Relaxed structures from a DFT study of Mn on Co's site at the prismatic ⟨a⟩ edge dislocation in Co (P63/mmc)

They can include metastable forms and reference structures, such as a clean host or a free molecule. Learned potentials proposed many of the starting structures, and made any amorphous part.

The defect in the dipole's cell (Co647Mn, net moment 1066.4 μB), relaxed in RPBE with the first 414 atoms held:
648
Lattice="34.2018 0 0 1.196 26.1624 0 0 0 8.156" pbc="T T T"
Co 28.325 1.156 0.001
Co 30.947 1.248 0.001
Co 17.907 1.325 0.001
Co 15.282 1.448 0.001
Co 33.582 1.363 0.001
Co 2.027 1.491 0.001
Co 4.681 1.609 0.001
Co 12.645 1.569 0.001
Co 7.336 1.68 0.001
Co 10.004 1.654 0.001
Co 21.863 3.33 0.001
Co 24.433 3.286 0.001
Co 27.003 3.29 0.001
Co 29.584 3.343 0.001
Co 19.279 3.416 0.001
Co 32.184 3.433 0.001
Co 0.604 3.548 0.001
Co 16.681 3.523 0.001
Co 14.055 3.643 0.001
Co 3.256 3.677 0.001
Co 5.948 3.788 0.001
Co 8.689 3.794 0.001
Co 11.393 3.764 0.001
Co 20.625 5.539 0.001
Co 23.17 5.476 0.001
Co 25.712 5.454 0
Co 28.258 5.478 0
Co 30.814 5.542 0
Co 18.069 5.632 0.001
Co 33.387 5.639 0
Co 15.489 5.74 0.001
Co 1.791 5.756 0
Co 4.462 5.893 0
Co 12.86 5.859 0.001
Co 7.307 5.96 0.001
Co 10.089 5.976 0.001
Co 24.451 7.643 0
Co 26.961 7.641 0
Co 21.945 7.691 0.001
Co 29.471 7.686 0
Co 19.448 7.778 0.001
Co 31.973 7.774 0
Co 16.964 7.889 0.001
Co 34.456 7.896 0.001
Co 14.511 8.026 0.001
Co 2.693 8.055 0.001
Co 12.108 8.194 0.001
Co 5.075 8.252 0.001
Co 7.418 8.374 0.002
Co 9.756 8.363 0.001
Co 33.101 10.05 0.001
Co 1.332 10.203 0.001
Co 15.864 10.191 0.001
Co 13.442 10.341 0.001
Co 3.75 10.373 0.001
Co 6.172 10.517 0.001
Co 11.025 10.488 0.001
Co 8.597 10.565 0.001
Co 34.24 12.359 0.001
Co 2.466 12.515 0.001
Co 14.72 12.501 0.001
Co 4.905 12.645 0.001
Co 12.286 12.629 0.001
Co 7.365 12.718 0.001
Co 9.833 12.71 0.001
Co 1.202 14.665 0.001
Co 3.648 14.791 0.001
Co 13.531 14.785 0.001
Co 6.114 14.875 0.001
Co 8.594 14.902 0.001
Co 11.071 14.87 0.001
Co 2.369 16.935 0.001
Co 4.845 17.024 0.001
Co 12.322 17.026 0.001
Co 7.337 17.072 0.001
Co 9.833 17.072 0.001
Co 1.031 19.062 0.001
Co 3.535 19.158 0.001
Co 6.054 19.223 0.001
Co 8.577 19.248 0.001
Co 11.097 19.229 0.001
Co 13.61 19.169 0.001
Co 2.163 21.256 0.001
Co 4.732 21.344 0.001
Co 14.95 21.284 0.001
Co 7.291 21.399 0.001
Co 9.845 21.406 0.001
Co 12.396 21.365 0.001
Co 34.966 23.315 0.001
Co 3.377 23.429 0.001
Co 5.975 23.517 0.001
Co 11.141 23.542 0.001
Co 13.726 23.47 0.001
Co 8.561 23.56 0.001
Co 17.711 25.425 0.001
Co 33.546 25.354 0.001
Co 1.986 25.481 0.001
Co 15.089 25.548 0.001
Co 4.62 25.599 0.001
Co 12.473 25.646 0.001
Co 7.243 25.683 0.001
Co 9.857 25.705 0.001
Co 29.657 0.562 2.04
Co 16.566 0.744 2.04
Co 32.291 0.679 2.04
Co 0.731 0.806 2.04
Co 3.376 0.924 2.04
Co 13.939 0.867 2.04
Co 6.025 1.021 2.04
Co 8.662 1.047 2.04
Co 11.309 0.97 2.04
Co 23.138 2.623 2.04
Co 25.718 2.604 2.04
Co 28.304 2.644 2.04
Co 20.552 2.698 2.04
Co 30.901 2.732 2.04
Co 17.96 2.802 2.04
Co 33.513 2.845 2.04
Co 15.352 2.922 2.04
Co 1.942 2.969 2.04
Co 12.724 3.042 2.04
Co 4.597 3.087 2.04
Co 10.064 3.137 2.04
Co 7.308 3.195 2.04
Co 21.884 4.802 2.04
Co 24.435 4.759 2.039
Co 26.988 4.764 2.04
Co 29.547 4.817 2.04
Co 19.329 4.884 2.04
Co 32.116 4.905 2.04
Co 0.498 5.011 2.04
Co 16.766 4.986 2.04
Co 3.113 5.12 2.04
Co 14.178 5.092 2.04
Co 5.794 5.2 2.04
Co 8.76 5.176 2.04
Co 11.54 5.184 2.04
Co 23.183 6.936 2.039
Co 25.704 6.915 2.039
Co 28.227 6.94 2.039
Co 20.671 6.998 2.04
Co 30.746 7.003 2.039
Co 18.172 7.089 2.04
Co 33.251 7.098 2.04
Co 1.523 7.213 2.04
Co 15.695 7.195 2.04
Co 3.937 7.349 2.04
Co 13.263 7.314 2.04
Co 10.896 7.438 2.04
Co 6.281 7.463 2.041
Co 8.582 7.479 2.041
Co 31.914 9.225 2.04
Co 17.037 9.339 2.04
Co 34.367 9.346 2.04
Co 2.593 9.495 2.04
Co 14.605 9.47 2.04
Co 12.192 9.616 2.04
Co 5.001 9.655 2.04
Co 9.791 9.741 2.04
Co 7.399 9.761 2.041
Co 33.081 11.494 2.04
Co 1.31 11.644 2.04
Co 15.879 11.634 2.04
Co 3.734 11.798 2.04
Co 13.454 11.774 2.04
Co 6.161 11.919 2.04
Co 11.028 11.897 2.04
Co 8.596 11.958 2.04
Co 34.246 13.8 2.04
Co 14.705 13.942 2.04
Co 2.472 13.952 2.04
Co 4.911 14.076 2.04
Co 7.362 14.142 2.04
Co 9.819 14.136 2.04
Co 12.267 14.062 2.04
Co 1.183 16.109 2.04
Co 3.635 16.233 2.04
Co 13.528 16.227 2.04
Co 6.105 16.314 2.04
Co 8.584 16.34 2.04
Co 11.061 16.309 2.04
Co 2.308 18.386 2.04
Co 4.811 18.475 2.04
Co 7.321 18.523 2.04
Co 9.83 18.522 2.04
Co 12.336 18.475 2.04
Co 35.093 20.521 2.04
Co 3.465 20.619 2.04
Co 13.654 20.628 2.04
Co 6.022 20.685 2.04
Co 8.568 20.71 2.04
Co 11.11 20.689 2.04
Co 33.674 22.612 2.04
Co 2.094 22.727 2.04
Co 4.695 22.818 2.04
Co 12.416 22.836 2.04
Co 14.999 22.752 2.04
Co 7.276 22.873 2.04
Co 9.846 22.879 2.04
Co 32.25 24.669 2.04
Co 16.37 24.843 2.04
Co 34.897 24.797 2.04
Co 3.33 24.912 2.04
Co 5.953 25.005 2.04
Co 8.555 25.049 2.04
Co 11.148 25.03 2.04
Co 13.756 24.95 2.04
Co 28.325 1.156 4.079
Co 30.947 1.248 4.079
Co 17.907 1.325 4.079
Co 15.282 1.448 4.079
Co 33.582 1.363 4.079
Co 2.027 1.491 4.079
Co 4.681 1.609 4.079
Co 12.645 1.569 4.079
Co 7.336 1.68 4.079
Co 10.004 1.654 4.079
Co 21.863 3.33 4.079
Co 24.433 3.286 4.079
Co 27.003 3.29 4.079
Co 29.584 3.343 4.079
Co 19.279 3.416 4.079
Co 32.184 3.433 4.079
Co 0.604 3.548 4.078
Co 16.681 3.523 4.079
Co 14.055 3.643 4.079
Co 3.256 3.677 4.079
Co 5.948 3.788 4.079
Co 8.689 3.794 4.079
Co 11.393 3.764 4.079
Co 20.625 5.539 4.079
Co 23.17 5.476 4.079
Co 25.712 5.454 4.078
Co 28.258 5.478 4.078
Co 30.814 5.542 4.078
Co 18.069 5.632 4.079
Co 33.387 5.639 4.078
Co 15.489 5.74 4.079
Co 1.791 5.756 4.078
Co 4.462 5.893 4.078
Co 12.86 5.859 4.079
Co 7.307 5.96 4.079
Co 10.089 5.976 4.079
Co 24.451 7.643 4.078
Co 26.961 7.641 4.078
Co 21.945 7.691 4.079
Co 29.471 7.686 4.078
Co 19.448 7.778 4.079
Co 31.973 7.774 4.078
Co 16.964 7.889 4.079
Co 34.456 7.897 4.079
Co 14.511 8.026 4.079
Co 2.693 8.055 4.079
Co 12.108 8.194 4.079
Co 5.075 8.252 4.079
Co 7.418 8.374 4.08
Co 9.756 8.363 4.079
Co 33.101 10.05 4.079
Co 1.332 10.203 4.079
Co 15.864 10.191 4.079
Co 13.442 10.341 4.079
Co 3.75 10.373 4.079
Co 6.172 10.517 4.079
Co 11.025 10.488 4.079
Co 8.597 10.565 4.079
Co 34.24 12.359 4.079
Co 2.466 12.515 4.079
Co 14.72 12.501 4.079
Co 4.905 12.645 4.079
Co 12.286 12.629 4.079
Co 7.365 12.718 4.079
Co 9.833 12.71 4.079
Co 1.202 14.665 4.079
Co 3.648 14.791 4.079
Co 13.531 14.785 4.079
Co 6.114 14.875 4.079
Co 8.594 14.902 4.079
Co 11.071 14.87 4.079
Co 2.369 16.935 4.079
Co 4.845 17.024 4.079
Co 12.322 17.026 4.079
Co 7.337 17.072 4.079
Co 9.833 17.072 4.079
Co 1.031 19.062 4.079
Co 3.535 19.158 4.079
Co 6.054 19.223 4.079
Co 8.577 19.248 4.079
Co 11.097 19.229 4.079
Co 13.61 19.169 4.079
Co 2.163 21.256 4.079
Co 4.732 21.344 4.079
Co 14.95 21.284 4.079
Co 7.291 21.399 4.079
Co 9.845 21.406 4.079
Co 12.396 21.365 4.079
Co 34.966 23.315 4.079
Co 3.377 23.429 4.079
Co 5.975 23.517 4.079
Co 11.141 23.542 4.079
Co 13.726 23.47 4.079
Co 8.561 23.56 4.079
Co 17.711 25.425 4.079
Co 33.546 25.354 4.079
Co 1.986 25.481 4.079
Co 15.089 25.548 4.079
Co 4.62 25.599 4.079
Co 12.473 25.646 4.079
Co 7.243 25.683 4.079
Co 9.857 25.705 4.079
Co 29.657 0.562 6.118
Co 16.566 0.744 6.118
Co 32.291 0.679 6.118
Co 0.731 0.806 6.118
Co 3.376 0.924 6.118
Co 13.939 0.867 6.118
Co 6.025 1.021 6.118
Co 8.662 1.047 6.118
Co 11.309 0.97 6.118
Co 23.138 2.623 6.118
Co 25.718 2.604 6.118
Co 28.304 2.644 6.118
Co 20.552 2.698 6.118
Co 30.901 2.732 6.118
Co 17.96 2.802 6.118
Co 33.513 2.845 6.118
Co 15.352 2.922 6.118
Co 1.942 2.969 6.118
Co 12.724 3.042 6.118
Co 4.597 3.087 6.118
Co 10.064 3.137 6.118
Co 7.308 3.195 6.118
Co 21.884 4.802 6.118
Co 24.435 4.759 6.117
Co 26.988 4.764 6.118
Co 29.547 4.817 6.118
Co 19.329 4.884 6.118
Co 32.116 4.905 6.118
Co 0.498 5.011 6.118
Co 16.766 4.986 6.118
Co 3.113 5.12 6.118
Co 14.178 5.092 6.118
Co 5.794 5.2 6.118
Co 8.76 5.176 6.118
Co 11.54 5.184 6.118
Co 23.183 6.936 6.117
Co 25.704 6.915 6.117
Co 28.227 6.94 6.117
Co 20.671 6.998 6.118
Co 30.746 7.003 6.117
Co 18.172 7.089 6.118
Co 33.251 7.098 6.118
Co 1.523 7.213 6.118
Co 15.695 7.195 6.118
Co 3.937 7.349 6.118
Co 13.263 7.314 6.118
Co 10.896 7.438 6.118
Co 6.281 7.463 6.119
Co 8.582 7.479 6.119
Co 31.914 9.225 6.118
Co 17.037 9.339 6.118
Co 34.367 9.346 6.118
Co 2.593 9.495 6.118
Co 14.605 9.47 6.118
Co 12.192 9.616 6.118
Co 5.001 9.655 6.118
Co 9.791 9.741 6.118
Co 7.399 9.761 6.119
Co 33.081 11.494 6.118
Co 1.31 11.644 6.118
Co 15.879 11.634 6.118
Co 3.734 11.798 6.118
Co 13.454 11.774 6.118
Co 6.161 11.919 6.118
Co 11.028 11.897 6.118
Co 8.596 11.958 6.118
Co 34.246 13.8 6.118
Co 14.705 13.942 6.118
Co 2.472 13.952 6.118
Co 4.911 14.076 6.118
Co 7.362 14.142 6.118
Co 9.819 14.136 6.118
Co 12.267 14.062 6.118
Co 1.183 16.109 6.118
Co 3.635 16.233 6.118
Co 13.528 16.227 6.118
Co 6.105 16.314 6.118
Co 8.584 16.34 6.118
Co 11.061 16.309 6.118
Co 2.308 18.386 6.118
Co 4.811 18.475 6.118
Co 7.321 18.523 6.118
Co 9.83 18.522 6.118
Co 12.336 18.475 6.118
Co 35.093 20.521 6.118
Co 3.465 20.619 6.118
Co 13.654 20.628 6.118
Co 6.022 20.685 6.118
Co 8.568 20.71 6.118
Co 11.11 20.689 6.118
Co 33.674 22.612 6.118
Co 2.094 22.727 6.118
Co 4.695 22.818 6.118
Co 12.416 22.836 6.118
Co 14.999 22.752 6.118
Co 7.276 22.873 6.118
Co 9.846 22.879 6.118
Co 32.25 24.669 6.118
Co 16.37 24.843 6.118
Co 34.897 24.797 6.118
Co 3.33 24.912 6.118
Co 5.953 25.005 6.118
Co 8.555 25.049 6.118
Co 11.148 25.03 6.118
Co 13.756 24.95 6.118
Co 23.131 1.136 0.001
Co 25.723 1.113 0.001
Co 20.521 1.219 0.001
Co 25.698 9.824 0
Co 28.177 9.847 0
Co 20.754 9.942 0
Co 23.221 9.859 0.001
Co 30.647 9.927 0
Co 18.301 10.058 0.001
Co 24.464 12.03 0
Co 26.921 12.02 0.001
Co 22.016 12.109 0.001
Co 29.372 12.083 0.001
Co 19.579 12.231 0.001
Co 31.811 12.204 0.001
Co 17.148 12.364 0.001
Co 25.691 14.206 0.002
Co 28.124 14.24 0.001
Co 23.255 14.272 0.001
Co 20.832 14.403 0
Co 30.552 14.358 0.001
Co 18.406 14.537 0.001
Co 32.975 14.514 0.001
Co 15.974 14.668 0.001
Co 26.891 16.399 0.005
Co 29.288 16.5 0.001
Co 22.101 16.564 0.003
Co 19.684 16.703 0.002
Co 31.694 16.662 0.001
Co 17.249 16.829 0.001
Co 34.12 16.813 0.001
Co 14.795 16.94 0.001
Co 23.405 18.752 0.014
Co 30.36 18.807 0.001
Co 32.766 18.948 0
Co 18.589 18.973 0.001
Co 16.109 19.079 0
Co 25.456 20.966 0.001
Co 28.481 20.964 0.002
Co 31.163 21.04 0.001
Co 20.089 21.079 0.001
Co 17.509 21.183 0.001
Co 33.78 21.15 0.001
Co 26.947 22.948 0.001
Co 24.199 23.034 0.001
Co 21.54 23.136 0
Co 29.673 23.072 0.002
Co 18.919 23.249 0.001
Co 32.333 23.191 0.001
Co 16.316 23.368 0.001
Co 25.613 25.115 0.001
Co 28.243 25.133 0.001
Co 22.964 25.2 0.001
Co 30.898 25.235 0.001
Co 20.332 25.307 0
Co 21.805 0.522 2.04
Co 24.421 0.458 2.04
Co 27.033 0.474 2.04
Co 19.186 0.624 2.04
Co 21.959 9.141 2.04
Co 24.447 9.093 2.039
Co 26.944 9.091 2.039
Co 29.437 9.136 2.039
Co 19.488 9.228 2.04
Co 23.212 11.3 2.04
Co 25.688 11.263 2.039
Co 28.169 11.285 2.039
Co 20.752 11.384 2.04
Co 30.635 11.367 2.04
Co 18.311 11.503 2.04
Co 26.92 13.442 2.039
Co 21.999 13.542 2.04
Co 24.452 13.455 2.039
Co 29.379 13.513 2.04
Co 31.82 13.642 2.04
Co 19.567 13.673 2.04
Co 17.137 13.807 2.04
Co 25.692 15.603 2.04
Co 28.119 15.641 2.04
Co 23.267 15.683 2.039
Co 20.849 15.837 2.04
Co 30.54 15.78 2.04
Co 18.424 15.981 2.04
Co 32.956 15.953 2.04
Co 15.983 16.112 2.04
Mn 24.549 17.807 2.039
Co 26.902 17.791 2.04
Co 29.232 17.901 2.04
Co 22.171 17.992 2.04
Co 19.772 18.15 2.04
Co 31.605 18.099 2.04
Co 17.315 18.279 2.04
Co 34.033 18.262 2.04
Co 14.833 18.39 2.04
Co 24.105 20.222 2.039
Co 26.939 20.209 2.039
Co 21.397 20.315 2.039
Co 29.805 20.262 2.04
Co 18.78 20.43 2.04
Co 32.485 20.405 2.04
Co 16.207 20.536 2.04
Co 22.857 22.421 2.039
Co 25.561 22.357 2.039
Co 28.316 22.371 2.04
Co 20.212 22.531 2.04
Co 31.017 22.482 2.04
Co 17.593 22.647 2.04
Co 24.268 24.514 2.04
Co 26.931 24.475 2.04
Co 21.622 24.61 2.04
Co 29.592 24.55 2.04
Co 18.991 24.724 2.04
Co 23.131 1.136 4.079
Co 25.723 1.113 4.079
Co 20.521 1.219 4.079
Co 25.698 9.824 4.078
Co 28.177 9.847 4.079
Co 20.754 9.942 4.079
Co 23.221 9.859 4.078
Co 30.647 9.927 4.079
Co 18.301 10.058 4.079
Co 24.464 12.03 4.079
Co 26.921 12.02 4.078
Co 22.016 12.109 4.078
Co 29.372 12.083 4.078
Co 19.579 12.231 4.079
Co 31.811 12.204 4.079
Co 17.148 12.364 4.079
Co 25.691 14.206 4.078
Co 28.124 14.241 4.078
Co 23.255 14.272 4.078
Co 20.832 14.403 4.079
Co 30.552 14.358 4.079
Co 18.406 14.537 4.079
Co 32.975 14.514 4.079
Co 15.974 14.668 4.079
Co 24.5 16.42 4.089
Co 26.892 16.399 4.075
Co 29.288 16.5 4.078
Co 22.101 16.564 4.077
Co 19.684 16.703 4.078
Co 31.694 16.662 4.078
Co 17.249 16.829 4.079
Co 34.12 16.813 4.079
Co 14.795 16.94 4.079
Co 25.731 18.675 4.094
Co 28.025 18.698 4.082
Co 23.405 18.752 4.065
Co 30.36 18.807 4.079
Co 21.028 18.858 4.082
Co 32.766 18.948 4.08
Co 18.589 18.974 4.079
Co 16.109 19.079 4.08
Co 22.716 20.996 4.08
Co 25.455 20.966 4.078
Co 28.481 20.964 4.078
Co 31.163 21.04 4.079
Co 20.089 21.079 4.079
Co 17.509 21.183 4.079
Co 33.78 21.15 4.079
Co 26.947 22.948 4.079
Co 24.198 23.034 4.079
Co 21.54 23.136 4.079
Co 29.673 23.072 4.078
Co 18.919 23.249 4.079
Co 32.333 23.191 4.079
Co 16.316 23.368 4.079
Co 25.613 25.115 4.079
Co 28.243 25.133 4.079
Co 22.964 25.2 4.079
Co 30.898 25.235 4.079
Co 20.332 25.307 4.08
Co 21.805 0.521 6.118
Co 24.421 0.457 6.118
Co 27.033 0.474 6.118
Co 19.187 0.624 6.118
Co 21.96 9.142 6.118
Co 24.447 9.093 6.117
Co 26.944 9.091 6.117
Co 29.437 9.137 6.117
Co 19.488 9.229 6.118
Co 23.212 11.298 6.118
Co 25.688 11.262 6.117
Co 28.168 11.287 6.117
Co 20.753 11.385 6.118
Co 30.635 11.367 6.117
Co 18.311 11.503 6.118
Co 26.918 13.444 6.118
Co 21.999 13.542 6.117
Co 24.451 13.458 6.117
Co 29.379 13.513 6.118
Co 31.819 13.642 6.118
Co 19.567 13.673 6.118
Co 17.138 13.808 6.118
Co 25.693 15.602 6.118
Co 28.117 15.641 6.118
Co 23.263 15.686 6.117
Co 20.848 15.838 6.118
Co 30.539 15.781 6.118
Co 18.424 15.981 6.118
Co 32.954 15.954 6.118
Co 15.984 16.113 6.118
Co 24.537 17.809 6.118
Co 26.884 17.785 6.118
Co 29.225 17.899 6.118
Co 22.188 17.988 6.117
Co 19.777 18.148 6.118
Co 31.6 18.101 6.118
Co 17.32 18.28 6.118
Co 34.032 18.262 6.118
Co 14.834 18.39 6.118
Co 24.137 20.193 6.117
Co 26.953 20.211 6.117
Co 21.402 20.315 6.117
Co 29.804 20.262 6.118
Co 18.782 20.429 6.118
Co 32.485 20.405 6.118
Co 16.208 20.536 6.118
Co 22.868 22.414 6.117
Co 25.568 22.359 6.117
Co 28.32 22.371 6.118
Co 20.214 22.529 6.118
Co 31.017 22.482 6.118
Co 17.594 22.646 6.118
Co 24.269 24.513 6.118
Co 26.933 24.475 6.118
Co 21.625 24.605 6.118
Co 29.593 24.55 6.118
Co 18.992 24.723 6.118
Co 24.5 16.42 8.146
Co 25.731 18.674 8.143
Co 28.025 18.698 8.154
Co 21.028 18.858 8.154
Co 22.716 20.996 8.155
